Relaxed point defects in HfCaNa2Te4 (P2/m)

Each is one defect in a periodic cell, named by the atoms that it adds and removes. Nearby atoms may have rearranged, and its site needn't be the most stable one. Unless it was free, the lattice is the bulk crystal's, which may come from another functional.

Na in place of one Hf atom (Ca6Hf5Na13Te24, charge -3), relaxed in r2SCAN:
48
Lattice="7.6142 -8.6171 0.0429 2.4509 8.6171 -7.4434 5.1633 8.6171 7.4863" pbc="T T T"
Na 10.064 0 -7.4
Te 7.728 4.353 -5.693
Te 3.694 6.205 -5.669
Na 8.83 -2.123 -3.753
Na 8.833 2.118 -3.753
Na 4.956 8.607 -3.798
Na 5.034 -0.001 -3.701
Na 5.041 4.207 -3.694
Na 8.843 6.465 -3.682
Te 2.594 0 -1.884
Te 9.966 0.01 -1.66
Te 2.353 4.353 -1.71
Te 9.974 8.596 -1.668
Te 6.373 14.85 -1.734
Te 6.515 -2.105 -1.565
Te 6.496 2.177 -1.592
Te 9.945 4.308 -1.646
Te 6.453 6.438 -1.637
Te 6.459 10.681 -1.635
Ca 3.766 -2.126 -0.023
Ca 3.763 2.138 -0.023
Hf 7.616 4.305 0.043
Ca 3.807 6.465 0.026
Hf 7.62 8.627 0.032
Hf 7.617 13.002 0.031
Hf 7.617 -4.387 0.054
Hf 7.613 -0.012 0.054
Ca 11.427 2.15 0.06
Ca 11.472 6.477 0.106
Ca 11.468 10.741 0.108
Te 8.772 -2.064 1.718
Te 8.78 2.176 1.723
Te 5.288 4.307 1.732
Te 8.741 6.436 1.677
Te 5.266 8.604 1.748
Te 8.72 10.719 1.652
Te 8.858 -6.236 1.816
Te 5.261 0.019 1.753
Te 12.88 4.261 1.796
Te 12.636 8.613 1.968
Na 2.581 4.307 3.743
Na 6.39 2.15 3.766
Na 10.19 4.408 3.781
Na 6.4 6.492 3.836
Na 6.404 10.738 3.838
Na 10.28 0.004 3.891
Te 11.54 2.414 5.754
Te 7.506 4.262 5.778

Ca in place of one Te atom (Ca7Hf6Na12Te23, charge +2), loosely relaxed in r2SCAN:
48
Lattice="7.6142 -8.6171 0.0429 2.4509 8.6171 -7.4434 5.1633 8.6171 7.4863" pbc="T T T"
Te 3.545 6.526 -5.775
Te 7.68 4.441 -5.728
Na 8.768 -2.125 -3.75
Na 8.752 2.164 -3.77
Na 4.942 4.323 -3.779
Na 4.955 8.663 -3.809
Na 5.041 12.847 -3.67
Na 8.895 5.876 -3.403
Te 9.829 8.581 -1.908
Te 10.182 -0.017 -1.828
Te 6.415 -2.096 -1.667
Te 2.289 4.357 -1.727
Te 6.458 15.066 -1.658
Te 6.423 2.131 -1.65
Te 6.421 6.397 -1.621
Te 6.455 10.756 -1.615
Te 10.018 4.104 -1.514
Hf 7.872 -0.015 -0.411
Ca 3.707 2.16 -0.072
Hf 7.558 -4.307 -0.044
Hf 7.605 4.266 -0.001
Ca 11.413 6.468 -0.007
Ca 11.395 10.802 0.018
Ca 3.806 -1.93 0.089
Ca 3.785 6.368 0.098
Hf 7.542 8.557 0.059
Hf 7.574 12.947 0.066
Ca 11.475 2.069 0.209
Te 8.593 -2.029 1.634
Te 8.756 6.436 1.645
Te 8.734 10.724 1.634
Te 8.698 -6.408 1.668
Te 8.624 2.009 1.671
Te 12.811 8.647 1.718
Te 5.259 4.119 1.776
Te 12.866 4.33 1.793
Te 5.272 8.512 1.785
Ca 6.234 0.075 2.517
Na 10.118 8.638 3.72
Na 6.373 10.793 3.733
Na 10.256 -0.026 3.806
Na 10.217 4.375 3.778
Na 6.417 6.419 3.77
Na 6.508 2.722 4.136
Te 7.433 8.656 5.748
Te 11.578 2.187 5.816
Te 7.597 4.52 5.966
Hf 12.732 0.018 7.506

Ca in place of one Te atom (Ca7Hf6Na12Te23, charge +4), loosely relaxed in r2SCAN:
48
Lattice="7.6142 -8.6171 0.0429 2.4509 8.6171 -7.4434 5.1633 8.6171 7.4863" pbc="T T T"
Te 3.547 6.542 -5.757
Te 7.684 4.636 -5.686
Na 8.698 -2.053 -3.781
Na 8.706 2.208 -3.789
Na 4.945 4.332 -3.78
Na 4.867 8.714 -3.77
Na 5.082 12.871 -3.645
Na 9.076 5.721 -3.312
Te 10.227 0.01 -1.861
Te 2.202 4.486 -1.803
Te 9.866 8.565 -1.844
Te 2.271 0.059 -1.702
Te 6.482 6.421 -1.683
Te 6.391 -1.975 -1.551
Te 6.409 2.078 -1.613
Te 6.407 10.722 -1.584
Te 6.444 15.066 -1.613
Te 10.012 4.012 -1.38
Hf 8.031 0.043 -0.464
Ca 3.594 2.354 -0.228
Ca 3.634 -2.098 -0.072
Hf 7.559 -4.311 -0.039
Hf 7.569 4.329 0.022
Ca 3.852 6.401 0.031
Ca 11.402 6.439 0.052
Hf 7.533 8.593 0.112
Hf 15.147 8.619 0.09
Ca 11.389 10.829 0.054
Hf 7.532 12.933 0.088
Ca 11.491 2.037 0.324
Te 8.699 -2.014 1.599
Te 8.704 -6.375 1.674
Te 8.494 1.926 1.697
Te 5.193 4.127 1.725
Te 8.725 6.412 1.677
Te 12.797 8.68 1.734
Te 8.729 10.726 1.653
Te 12.872 4.32 1.848
Te 5.294 8.477 1.831
Ca 6.467 -0.253 2.699
Na 10.102 8.633 3.732
Na 10.217 4.404 3.829
Na 6.393 6.399 3.809
Na 6.38 10.79 3.755
Na 10.32 -0.022 3.857
Na 6.357 2.645 4.04
Te 11.576 2.221 5.853
Te 7.503 4.388 5.885

Ca in place of one Te atom (Ca7Hf6Na12Te23, charge +3, atomic moments summing to 0.3 μB), loosely relaxed in r2SCAN:
48
Lattice="7.6142 -8.6171 0.0429 2.4509 8.6171 -7.4434 5.1633 8.6171 7.4863" pbc="T T T"
Te 3.546 6.531 -5.765
Te 7.673 4.465 -5.726
Na 8.74 -2.118 -3.77
Na 8.735 2.167 -3.792
Na 4.942 4.313 -3.777
Na 4.946 8.673 -3.815
Na 5.034 12.851 -3.662
Na 8.919 5.83 -3.39
Te 10.208 -0.022 -1.856
Te 9.841 8.578 -1.886
Te 2.26 4.395 -1.733
Te 6.458 15.061 -1.654
Te 6.415 -2.055 -1.635
Te 6.426 2.098 -1.645
Te 6.427 6.401 -1.641
Te 6.449 10.749 -1.627
Te 10.003 4.079 -1.489
Hf 7.956 0.007 -0.459
Ca 3.673 2.209 -0.112
Hf 7.541 -4.331 -0.045
Hf 7.584 4.302 0.001
Ca 11.412 6.45 0.001
Ca 11.392 10.806 0.023
Ca 3.773 -1.953 0.074
Ca 3.8 6.371 0.097
Hf 7.53 8.593 0.073
Hf 15.171 8.619 0.066
Hf 7.574 12.956 0.065
Ca 11.492 2.069 0.223
Te 8.585 -1.997 1.618
Te 8.74 6.425 1.636
Te 8.73 10.721 1.634
Te 8.698 -6.402 1.668
Te 8.594 1.979 1.655
Te 12.807 8.645 1.711
Te 5.244 4.115 1.763
Te 12.877 4.322 1.799
Te 5.28 8.509 1.794
Ca 6.326 0.015 2.608
Na 10.119 8.623 3.711
Na 6.384 10.794 3.745
Na 10.283 -0.034 3.815
Na 10.233 4.394 3.786
Na 6.418 6.419 3.778
Na 6.485 2.739 4.117
Te 11.576 2.195 5.816
Te 7.437 8.655 5.755
Te 7.588 4.504 5.958

Hf in place of one Te atom (Ca6Hf7Na12Te23, charge +2), loosely relaxed in r2SCAN:
48
Lattice="7.6142 -8.6171 0.0429 2.4509 8.6171 -7.4434 5.1633 8.6171 7.4863" pbc="T T T"
Te 7.675 4.275 -5.745
Te 3.582 6.52 -5.736
Na 4.878 4.282 -3.784
Na 8.813 -2.114 -3.679
Na 8.808 2.092 -3.725
Na 5.063 8.663 -3.729
Na 12.541 4.234 -3.597
Na 8.658 5.812 -3.445
Te 9.762 8.594 -2.128
Te 6.385 -2.182 -1.706
Te 2.351 0.019 -1.654
Te 10.11 0.02 -1.727
Te 6.365 2.24 -1.739
Te 2.31 4.302 -1.636
Te 6.34 6.446 -1.614
Te 6.38 10.807 -1.559
Te 6.487 15.049 -1.638
Te 9.954 4.19 -1.489
Hf 7.633 0.036 -0.422
Hf 7.537 -4.405 -0.036
Hf 7.503 4.356 0.041
Ca 11.446 6.435 0.024
Ca 11.402 10.749 -0.03
Hf 7.603 17.206 0.048
Ca 3.818 2.114 0.068
Ca 3.71 6.447 0.059
Hf 7.366 8.608 0.091
Hf 7.608 12.951 0.104
Ca 3.922 -1.938 0.208
Ca 11.399 2.122 0.207
Te 8.731 6.534 1.592
Te 8.745 10.685 1.596
Te 8.727 -6.475 1.693
Te 8.563 -2.118 1.659
Te 8.542 2.102 1.673
Te 12.823 8.624 1.71
Te 5.21 4.308 1.789
Te 12.894 4.326 1.842
Te 5.21 8.563 1.832
Hf 6.889 -0.023 2.442
Na 10.153 8.629 3.744
Na 10.184 4.402 3.774
Na 6.484 6.481 3.819
Na 6.45 10.786 3.784
Na 10.337 -0.079 3.879
Na 6.3 2.767 4.083
Te 11.612 2.129 5.795
Te 7.602 4.488 5.974

Hf in place of one Te atom (Ca6Hf7Na12Te23, charge +4), loosely relaxed in r2SCAN:
48
Lattice="7.6142 -8.6171 0.0429 2.4509 8.6171 -7.4434 5.1633 8.6171 7.4863" pbc="T T T"
Te 8.122 0.294 -5.87
Te 8.146 4.003 -5.831
Te 3.763 6.064 -5.457
Na 5.301 0.145 -3.987
Na 5.392 4.142 -3.724
Na 12.57 4.308 -3.69
Na 8.867 -2.232 -3.556
Na 8.875 6.395 -3.581
Na 5.124 8.352 -3.547
Na 8.951 2.076 -3.413
Te 6.29 -1.725 -1.764
Te 6.391 14.759 -1.784
Te 9.943 8.573 -1.681
Te 6.439 10.658 -1.668
Te 9.984 -0.092 -1.574
Te 6.49 2.229 -1.581
Te 9.99 4.275 -1.625
Te 6.448 6.371 -1.59
Te 2.065 3.994 -1.186
Te 2.001 0.291 -1.129
Ca 11.333 10.8 -0.169
Hf 7.48 -6.473 -0.065
Hf 7.544 -3.379 0.008
Ca 11.417 6.46 0.006
Hf 7.608 8.537 0.005
Hf 7.599 12.594 0.038
Ca 3.805 -2.138 0.137
Hf 7.699 0.28 0.148
Ca 11.462 2.15 0.136
Hf 7.675 4.362 0.12
Ca 3.865 6.448 0.171
Hf 7.592 16.195 0.168
Ca 4.086 2.148 0.265
Te 8.812 6.537 1.713
Te 8.829 10.671 1.717
Te 8.809 2.262 1.788
Te 12.956 4.411 1.781
Te 5.343 8.632 1.784
Te 8.841 -1.88 1.899
Te 5.332 -0.074 1.867
Te 5.344 4.343 1.889
Na 10.047 4.668 3.721
Na 6.358 10.823 3.691
Na 6.455 2.17 3.841
Na 6.442 6.589 3.793
Na 10.323 -0.105 3.857
Te 11.217 2.388 5.205
Te 7.464 4.459 5.832

Hf in place of one Te atom (Ca6Hf7Na12Te23, charge +6), loosely relaxed in r2SCAN:
48
Lattice="7.6142 -8.6171 0.0429 2.4509 8.6171 -7.4434 5.1633 8.6171 7.4863" pbc="T T T"
Te 7.732 4.667 -5.725
Te 3.552 6.508 -5.744
Na 8.714 -2.057 -3.777
Na 8.732 2.221 -3.838
Na 4.902 4.343 -3.795
Na 4.973 8.691 -3.807
Na 5.032 12.802 -3.566
Na 8.855 5.679 -3.274
Te 9.945 8.491 -2.208
Te 10.233 0.065 -1.896
Te 2.187 4.486 -1.777
Te 6.386 2.229 -1.715
Te 6.454 6.568 -1.673
Te 6.449 15.01 -1.593
Te 6.415 -1.977 -1.496
Te 6.399 10.685 -1.514
Te 9.939 4.052 -1.32
Hf 7.911 0.17 -0.629
Ca 3.61 2.323 -0.207
Hf 7.543 -4.462 -0.079
Ca 3.603 -2.125 -0.094
Ca 3.856 6.427 -0.05
Hf 7.458 4.519 -0.024
Ca 11.441 6.394 0.11
Hf 15.165 8.556 0.108
Ca 11.44 10.88 0.128
Hf 7.544 12.913 0.115
Ca 11.473 2.092 0.32
Hf 7.316 8.636 0.305
Te 8.831 -2.099 1.63
Te 8.711 -6.399 1.676
Te 8.391 1.91 1.71
Te 5.174 4.225 1.687
Te 8.71 6.49 1.657
Te 12.795 8.663 1.729
Te 8.744 10.682 1.665
Te 12.874 4.304 1.892
Te 5.159 8.499 1.932
Hf 7.14 -0.32 2.625
Na 6.42 6.366 3.838
Na 10.105 8.629 3.773
Na 6.408 10.811 3.794
Na 10.226 4.475 3.888
Na 10.453 -0.088 3.967
Na 6.164 2.626 3.984
Te 11.557 2.177 5.831
Te 7.422 8.657 5.776
Te 7.493 4.291 5.859

Hf in place of one Te atom (Ca6Hf7Na12Te23, charge -2), loosely relaxed in r2SCAN:
48
Lattice="7.6142 -8.6171 0.0429 2.4509 8.6171 -7.4434 5.1633 8.6171 7.4863" pbc="T T T"
Te 3.731 6.513 -5.81
Te 7.979 4.15 -5.667
Te 7.987 0.152 -5.634
Hf 10.205 2.158 -5.51
Na 8.981 -2.166 -3.674
Na 5.04 0.024 -3.655
Na 5.011 4.303 -3.708
Na 8.928 6.449 -3.665
Na 5.129 8.481 -3.596
Na 8.405 2.188 -3.111
Te 2.51 -0.004 -1.79
Te 2.515 4.288 -1.799
Te 6.515 -2.164 -1.725
Te 9.976 0.036 -1.657
Te 10.012 8.604 -1.655
Te 6.51 15.125 -1.663
Te 9.968 4.308 -1.606
Te 6.528 6.438 -1.586
Te 6.507 10.794 -1.598
Te 6.212 2.138 -1.348
Hf 7.714 -8.209 -0.191
Hf 7.707 -4.699 -0.222
Ca 3.91 -2.201 -0.019
Ca 3.837 6.45 0.012
Hf 7.651 8.685 0.033
Ca 11.521 10.766 0.012
Hf 7.698 13.125 0.049
Hf 7.587 -0.204 0.069
Ca 11.463 2.179 0.099
Hf 7.578 4.245 0.131
Ca 11.526 6.528 0.095
Ca 3.428 2.13 0.244
Te 8.809 -2.249 1.663
Te 8.77 2.117 1.709
Te 8.805 6.483 1.701
Te 5.327 8.63 1.727
Te 8.87 10.797 1.676
Te 5.249 -0.073 1.802
Te 5.235 4.303 1.824
Te 12.962 4.37 1.785
Na 10.173 -0.113 3.653
Na 10.172 4.392 3.696
Na 6.509 10.773 3.731
Na 6.414 2.127 3.773
Na 6.442 6.484 3.775
Na 2.664 4.441 3.851
Te 11.475 2.142 5.449
Te 7.561 4.304 5.767

Hf in place of one Te atom (Ca6Hf7Na12Te23, charge +3, atomic moments summing to 0.6 μB), loosely relaxed in r2SCAN:
48
Lattice="7.6142 -8.6171 0.0429 2.4509 8.6171 -7.4434 5.1633 8.6171 7.4863" pbc="T T T"
Te 7.669 4.305 -5.751
Te 3.596 6.507 -5.728
Na 4.884 4.283 -3.773
Na 8.801 -2.093 -3.7
Na 8.789 2.103 -3.738
Na 4.954 8.666 -3.669
Na 12.565 4.25 -3.576
Na 8.676 5.826 -3.438
Te 9.801 8.585 -2.113
Te 6.387 -2.165 -1.678
Te 2.35 0.017 -1.654
Te 10.113 0.026 -1.73
Te 6.362 2.234 -1.717
Te 2.27 4.359 -1.682
Te 6.349 6.481 -1.624
Te 6.389 10.784 -1.562
Te 6.491 15.046 -1.624
Te 9.943 4.165 -1.489
Hf 7.665 0.046 -0.47
Hf 7.519 -4.433 -0.058
Ca 3.737 2.214 -0.02
Hf 7.501 4.397 0.003
Ca 11.438 6.439 0.021
Ca 11.396 10.745 -0.028
Ca 3.849 -2.031 0.121
Ca 3.733 6.446 0.051
Hf 7.392 8.622 0.125
Hf 7.588 12.938 0.101
Hf 7.603 17.198 0.068
Ca 11.419 2.126 0.206
Te 8.736 6.514 1.607
Te 8.755 10.692 1.623
Te 8.726 -6.451 1.697
Te 8.602 -2.149 1.691
Te 8.572 2.135 1.711
Te 12.821 8.622 1.718
Te 5.206 4.277 1.766
Te 12.888 4.328 1.845
Te 5.208 8.564 1.837
Hf 7.044 -0.036 2.498
Na 10.188 4.384 3.783
Na 6.475 6.463 3.819
Na 10.151 8.619 3.751
Na 6.444 10.787 3.781
Na 10.378 -0.082 3.893
Na 6.272 2.737 4.068
Te 11.609 2.119 5.8
Te 7.57 4.453 5.947

Hf in place of one Te atom (Ca6Hf7Na12Te23, charge +5, atomic moments summing to 0.5 μB), loosely relaxed in r2SCAN:
48
Lattice="7.6142 -8.6171 0.0429 2.4509 8.6171 -7.4434 5.1633 8.6171 7.4863" pbc="T T T"
Te 7.674 4.353 -5.77
Te 3.589 6.489 -5.708
Na 8.723 2.146 -3.785
Na 4.906 4.275 -3.778
Na 8.752 -2.09 -3.744
Na 4.85 8.698 -3.692
Na 12.591 4.212 -3.547
Na 8.724 5.798 -3.457
Te 9.813 8.577 -2.014
Te 10.069 0.052 -1.76
Te 2.335 0.015 -1.654
Te 6.374 2.197 -1.656
Te 2.209 4.426 -1.711
Te 6.374 6.548 -1.683
Te 6.401 -2.115 -1.609
Te 6.402 10.744 -1.569
Te 6.489 14.999 -1.607
Te 9.916 4.152 -1.475
Hf 7.724 0.053 -0.522
Hf 7.482 -4.534 -0.094
Ca 3.65 2.291 -0.11
Hf 7.473 4.537 -0.058
Ca 3.747 -2.107 0.038
Ca 3.769 6.459 0.017
Ca 11.415 10.764 0.014
Ca 11.459 6.384 0.064
Hf 7.583 12.919 0.112
Hf 7.596 17.138 0.081
Ca 11.467 2.143 0.217
Hf 7.374 8.665 0.205
Te 8.723 6.502 1.618
Te 8.762 10.682 1.643
Te 8.71 -6.439 1.7
Te 8.625 -2.055 1.662
Te 8.587 2.089 1.697
Te 5.199 4.287 1.695
Te 12.819 8.613 1.715
Te 5.203 8.556 1.843
Te 12.896 4.301 1.865
Hf 7.299 -0.007 2.702
Na 10.14 8.619 3.749
Na 10.22 4.406 3.835
Na 6.456 6.451 3.822
Na 6.453 10.781 3.785
Na 10.517 -0.144 3.938
Na 6.191 2.771 4.007
Te 11.599 2.085 5.786
Te 7.542 4.38 5.903

Hf in place of one Te atom (Ca6Hf7Na12Te23, charge -1, atomic moments summing to 1.9 μB), loosely relaxed in r2SCAN:
48
Lattice="7.6142 -8.6171 0.0429 2.4509 8.6171 -7.4434 5.1633 8.6171 7.4863" pbc="T T T"
Te 3.699 6.569 -5.814
Te 7.957 4.138 -5.669
Te 7.976 0.166 -5.65
Hf 10.204 2.174 -5.508
Na 8.953 -2.184 -3.667
Na 5.005 4.313 -3.692
Na 8.933 6.439 -3.658
Na 5.005 0.04 -3.65
Na 5.153 8.587 -3.607
Na 5.142 12.947 -3.606
Na 8.364 2.143 -3.113
Te 2.496 4.255 -1.764
Te 6.489 -2.162 -1.703
Te 2.486 0.039 -1.738
Te 9.969 0.01 -1.66
Te 10.014 8.605 -1.66
Te 6.484 15.114 -1.665
Te 9.959 4.281 -1.64
Te 6.528 6.444 -1.601
Te 6.541 10.802 -1.581
Te 6.203 2.137 -1.332
Hf 7.682 -8.266 -0.225
Hf 7.69 -4.657 -0.236
Ca 3.901 -2.188 0.007
Ca 3.854 6.447 0.009
Hf 7.658 8.681 0.036
Ca 11.51 10.772 -0.018
Hf 7.614 -0.205 0.083
Ca 11.472 2.172 0.078
Hf 7.577 4.249 0.119
Ca 11.5 6.506 0.074
Hf 7.703 13.125 0.052
Ca 3.504 2.149 0.34
Te 8.8 -2.298 1.646
Te 8.778 2.108 1.692
Te 8.811 6.482 1.698
Te 5.334 8.629 1.721
Te 8.867 10.81 1.666
Te 5.291 -0.088 1.818
Te 5.28 4.336 1.844
Te 12.962 4.373 1.775
Na 10.172 -0.121 3.646
Na 10.179 4.382 3.682
Na 6.51 10.778 3.695
Na 6.434 2.13 3.774
Na 6.442 6.515 3.786
Te 11.511 2.142 5.443
Te 7.559 4.333 5.77

Hf in place of one Na atom (Ca6Hf7Na11Te24, charge +3), relaxed in r2SCAN:
48
Lattice="7.6142 -8.6171 0.0429 2.4509 8.6171 -7.4434 5.1633 8.6171 7.4863" pbc="T T T"
Hf 2.5 8.57 -7.435
Te 3.556 6.462 -5.705
Te 7.751 0.124 -5.467
Te 11.138 2.178 -5.545
Te 7.796 4.222 -5.457
Na 8.748 -2.287 -3.672
Hf 8.842 2.155 -3.682
Na 4.915 4.323 -3.69
Na 8.938 6.597 -3.688
Na 5.159 8.606 -3.716
Te 9.89 0.088 -1.905
Te 9.935 4.186 -1.895
Te 6.548 2.133 -1.818
Te 2.322 4.267 -1.672
Te 6.517 6.467 -1.7
Te 6.52 10.793 -1.666
Te 6.411 -2.209 -1.553
Te 2.331 0.008 -1.618
Te 10.016 8.632 -1.627
Te 6.471 15.135 -1.553
Ca 3.851 6.499 -0.087
Hf 7.649 -4.282 0.006
Ca 11.472 2.131 -0.009
Ca 3.811 2.156 0.02
Hf 7.572 4.359 0.03
Hf 7.609 8.647 -0.007
Ca 3.77 -2.188 0.126
Hf 7.587 -0.024 0.075
Ca 11.424 6.464 0.062
Ca 11.377 10.797 0.133
Hf 7.627 12.9 0.089
Te 8.825 -2.096 1.634
Te 8.779 2.161 1.571
Te 8.763 6.413 1.635
Te 5.301 0.045 1.712
Te 5.291 4.302 1.658
Te 5.275 8.589 1.692
Te 8.715 10.753 1.748
Te 12.834 4.296 1.75
Na 2.731 4.383 3.733
Na 10.23 0.048 3.782
Na 6.493 2.177 3.767
Na 10.169 4.268 3.778
Na 6.391 6.465 3.763
Na 10.053 8.545 3.793
Na 6.292 10.751 3.76
Te 7.508 4.34 5.834
Te 11.619 2.151 5.997

Hf in place of one Ca atom (Ca11Hf13Na24Te48, charge +2), relaxed in r2SCAN:
96
Lattice="15.2284 0 0.0859 -4.9018 0 14.8867 5.1633 -12.9256 7.4863" pbc="T T T"
Hf 15.19 -0.027 0.122
Te 1.157 -2.142 1.667
Te 8.717 -2.096 1.706
Na 2.591 -4.326 3.757
Na 10.186 -4.29 3.773
Na 14.017 -2.178 3.822
Na 6.362 -2.121 3.766
Na 2.545 -0.023 3.826
Te -0.108 -0.011 5.746
Te 15.08 -8.651 5.795
Te 4.062 -6.518 5.822
Te 7.495 -4.323 5.767
Te 15.123 -4.341 5.842
Te 4.024 -2.164 5.826
Te 7.503 -0.005 5.784
Te 7.64 -8.759 5.887
Te 11.62 -6.467 5.861
Te 11.635 -2.158 5.86
Hf 8.972 -10.77 7.508
Ca 16.586 -10.767 7.55
Hf 5.124 -8.585 7.524
Hf 12.816 -8.584 7.49
Ca 8.969 -6.429 7.51
Hf 5.18 -4.293 7.503
Hf 12.761 -4.289 7.51
Ca 1.357 -2.171 7.462
Ca 8.972 -2.166 7.506
Ca 16.584 -6.495 7.55
Te 10.303 -12.779 9.128
Te 6.495 -10.768 9.105
Te 10.299 -8.76 9.128
Te -1.309 -2.163 9.098
Te 13.875 -10.768 9.165
Te 2.861 -8.651 9.219
Te 6.316 -6.469 9.156
Te 13.875 -6.515 9.192
Te 2.819 -4.338 9.171
Te 10.447 -4.32 9.247
Te 6.308 -2.158 9.151
Te 2.823 -0.011 9.18
Te 10.44 -0.003 9.231
Te 18.09 -12.884 9.302
Na 0.178 -0.026 11.097
Na 4.006 -10.772 11.25
Na 3.943 -6.435 11.226
Na 0.126 -4.309 11.17
Na 7.747 -4.295 11.24
Na 3.933 -2.177 11.19
Na 11.586 -2.125 11.248
Na 15.33 -12.908 11.309
Na 11.559 -10.773 11.289
Na 7.697 -8.588 11.316
Na 15.334 -8.626 11.306
Na 11.52 -6.487 11.25
Te 5.053 -8.601 13.233
Te 5.057 -4.274 13.242
Te 9.185 -10.77 13.308
Te 16.804 -10.768 13.347
Te 12.664 -8.606 13.269
Te 1.567 -6.452 13.261
Te 9.186 -6.449 13.315
Te 12.659 -4.289 13.252
Te 1.56 -2.14 13.261
Te 9.23 -2.098 13.306
Hf 2.713 -12.916 14.929
Ca 6.521 -10.768 14.95
Hf 2.714 -8.618 14.93
Ca -1.095 -6.443 14.908
Hf 2.695 -4.319 14.91
Ca -1.093 -2.181 14.906
Ca 6.522 -2.117 14.949
Hf 2.755 -0.025 14.891
Hf 10.325 -12.918 14.97
Ca 14.135 -10.767 14.993
Hf 10.327 -8.622 14.972
Ca 6.52 -6.442 14.951
Hf 10.344 -4.321 14.99
Te 3.857 -10.769 16.592
Te 11.466 -10.771 16.639
Te 0.375 -8.605 16.63
Te 11.47 -6.453 16.64
Te 3.853 -6.447 16.587
Te 0.382 -4.287 16.649
Te 7.986 -8.601 16.668
Te 7.982 -4.272 16.659
Na 1.483 -10.764 18.612
Na 5.331 -8.588 18.589
Na 1.516 -6.491 18.65
Na 12.933 -12.911 18.681
Na 9.036 -10.768 18.651
Na 12.938 -8.634 18.678
Na 9.087 -6.436 18.677
Te 10.181 -12.885 20.683
Te 2.741 -12.777 20.772
Te 6.546 -10.77 20.796
Te 14.395 -10.768 20.821

Ca in place of one Na atom (Ca13Hf12Na23Te48, charge +1), relaxed in r2SCAN:
96
Lattice="15.2284 0 0.0859 -4.9018 0 14.8867 5.1633 -12.9256 7.4863" pbc="T T T"
Te 8.75 -2.154 1.706
Te 1.14 -2.147 1.668
Te 5.279 0 1.742
Na 2.58 -4.303 3.743
Na 2.637 -0.026 3.743
Na 6.386 -6.455 3.764
Na 14.003 -6.461 3.806
Na 10.193 -4.296 3.787
Na 6.387 -2.151 3.764
Na 13.993 -2.194 3.808
Na 10.135 -0.025 3.784
Te 7.515 -8.624 5.785
Te 15.119 -8.611 5.832
Te 4.011 -6.47 5.832
Te 7.5 -4.311 5.78
Te 15.118 -4.306 5.831
Te 4.027 -2.157 5.822
Te 7.498 -0.003 5.788
Te 11.635 -6.46 5.862
Te 11.633 -2.145 5.865
Hf 12.779 -12.917 7.529
Ca 9.002 -10.769 7.521
Ca 16.566 -10.767 7.545
Hf 5.19 -8.59 7.452
Hf 12.78 -8.615 7.529
Ca 8.978 -6.448 7.512
Hf 5.174 -4.295 7.494
Hf 12.769 -4.314 7.522
Ca 1.371 -2.158 7.461
Ca 8.963 -2.162 7.502
Ca 16.57 -6.456 7.556
Hf 12.749 -0.022 7.563
Te 6.31 -6.464 9.149
Te -1.299 -2.139 9.099
Te 6.321 -10.772 9.164
Te 13.917 -10.768 9.197
Te 2.818 -8.62 9.217
Te 10.444 -8.607 9.226
Te 13.916 -6.454 9.194
Te 2.824 -4.307 9.184
Te 10.441 -4.298 9.233
Te 6.305 -2.149 9.155
Te 2.82 0 9.182
Te 18.042 -12.917 9.301
Ca 3.937 -10.771 11.208
Na 11.549 -10.765 11.25
Na 7.805 -8.586 11.225
Na 11.549 -6.454 11.25
Na 3.947 -6.42 11.206
Na 0.13 -4.302 11.187
Na 7.746 -4.306 11.228
Na 3.933 -2.147 11.209
Na 15.306 -8.583 11.28
Na 11.549 -2.152 11.25
Te 5.06 -12.919 13.199
Te 5.06 -8.621 13.198
Te 5.053 -4.305 13.229
Te 5.055 0.001 13.234
Te 9.187 -10.771 13.305
Te 16.782 -10.769 13.338
Te 12.661 -8.61 13.273
Te 1.571 -6.462 13.262
Te 9.188 -6.456 13.309
Te 12.663 -4.298 13.268
Te 1.568 -2.146 13.264
Te 9.174 -2.143 13.318
Ca 6.533 -6.455 14.946
Ca -1.1 -6.449 14.899
Hf 2.703 -4.292 14.921
Ca -1.09 -2.161 14.917
Hf -4.873 -0.026 14.854
Hf 10.325 -12.921 14.973
Ca 6.538 -10.771 14.956
Ca 14.102 -10.769 14.981
Hf 2.685 -8.586 14.961
Hf 10.324 -8.618 14.972
Hf 10.335 -4.317 14.979
Ca 6.504 -2.158 14.955
Te 3.855 -10.769 16.572
Te 11.463 -10.769 16.642
Te 0.36 -8.622 16.628
Te 3.863 -6.467 16.583
Te 11.47 -6.462 16.638
Te 0.376 -4.311 16.634
Te 15.587 -12.913 16.717
Te 7.984 -8.612 16.667
Te 7.984 -4.306 16.67
Na 5.308 -12.912 18.663
Na 12.89 -12.916 18.725
Na 1.485 -10.766 18.65
Na 9.1 -10.768 18.694
Na 5.31 -8.615 18.664
Na 12.892 -8.618 18.724
Te 2.615 -12.915 20.672
Te 6.738 -10.767 20.747
Te 14.346 -10.77 20.816
